Relaxed crystal structures

AuGaTe2 (I-42d), relaxed in r2SCAN:
{"group": "I-42d", "cell": {"a": 6.27, "c": 12.248}, "sites": [["Au", "4a", 0, 0, 0], ["Ga", "4b", 0, 0, 0.5], ["Te", "8d", 0.2594, 0.25, 0.125]]}

InGaTe5 (I-4), relaxed in r2SCAN:
{"group": "I-4", "cell": {"a": 8.213, "c": 7.199}, "sites": [["Ga", "2c", 0, 0.5, 0.25], ["In", "2d", 0, 0.5, 0.75], ["Te", "2a", 0, 0, 0], ["Te", "8g", 0.1802, 0.3239, 0.0165]]}

Tl2Ga4Te9 (P4/m), relaxed in r2SCAN:
{"group": "P4/m", "cell": {"a": 8.407, "c": 6.906}, "sites": [["Te", "1a", 0, 0, 0], ["Tl", "2h", 0.5, 0.5, 0.2561], ["Ga", "4i", 0, 0.5, 0.2615], ["Te", "4j", 0.1589, 0.3239, 0], ["Te", "4k", 0.3268, 0.1697, 0.5]]}

Tl2In3Ga3Te14 (I-4), relaxed in r2SCAN:
{"group": "I-4", "cell": {"a": 8.407, "c": 21.386}, "sites": [["Tl", "4e", 0, 0, 0.0833], ["Te", "4e", 0, 0, 0.3338], ["Ga", "4f", 0, 0.5, 0.0799], ["In", "2c", 0, 0.5, 0.25], ["Ga", "2d", 0, 0.5, 0.75], ["In", "4f", 0, 0.5, 0.9209], ["Te", "8g", 0.1786, 0.3247, 0.0066], ["Te", "8g", 0.1684, 0.3194, 0.3387], ["Te", "8g", 0.1682, 0.3204, 0.6715]]}

Tl2In2Ga2Te9 (P-4), relaxed in r2SCAN:
{"group": "P-4", "cell": {"a": 8.445, "c": 7.149}, "sites": [["Te", "1a", 0, 0, 0], ["Tl", "2f", 0.5, 0.5, 0.2582], ["Ga", "2g", 0, 0.5, 0.2586], ["In", "2g", 0, 0.5, 0.7366], ["Te", "4h", 0.1641, 0.3199, 0.0133], ["Te", "4h", 0.3233, 0.1753, 0.5207]]}

PdGa2Te4 (I4/m), relaxed in r2SCANh:
{"group": "I4/m", "cell": {"a": 7.799, "c": 6.898}, "sites": [["Pd", "2a", 0, 0, 0], ["Ga", "4d", 0, 0.5, 0.25], ["Te", "8h", 0.1613, 0.298, 0]]}

Tl2In4Ga4Te19 (P-4), relaxed in r2SCAN:
{"group": "P-4", "cell": {"a": 11.774, "c": 7.168}, "sites": [["Tl", "2e", 0, 0, 0.2402], ["Te", "1c", 0.5, 0.5, 0], ["Te", "2g", 0, 0.5, 0.5005], ["Ga", "4h", 0.2581, 0.2488, 0.2458], ["In", "4h", 0.2565, 0.2474, 0.7571], ["Te", "4h", 0.2559, 0.0723, 0.0204], ["Te", "4h", 0.748, 0.5734, 0.0169], ["Te", "4h", 0.7446, 0.0797, 0.5155], ["Te", "4h", 0.2494, 0.5697, 0.5135]]}
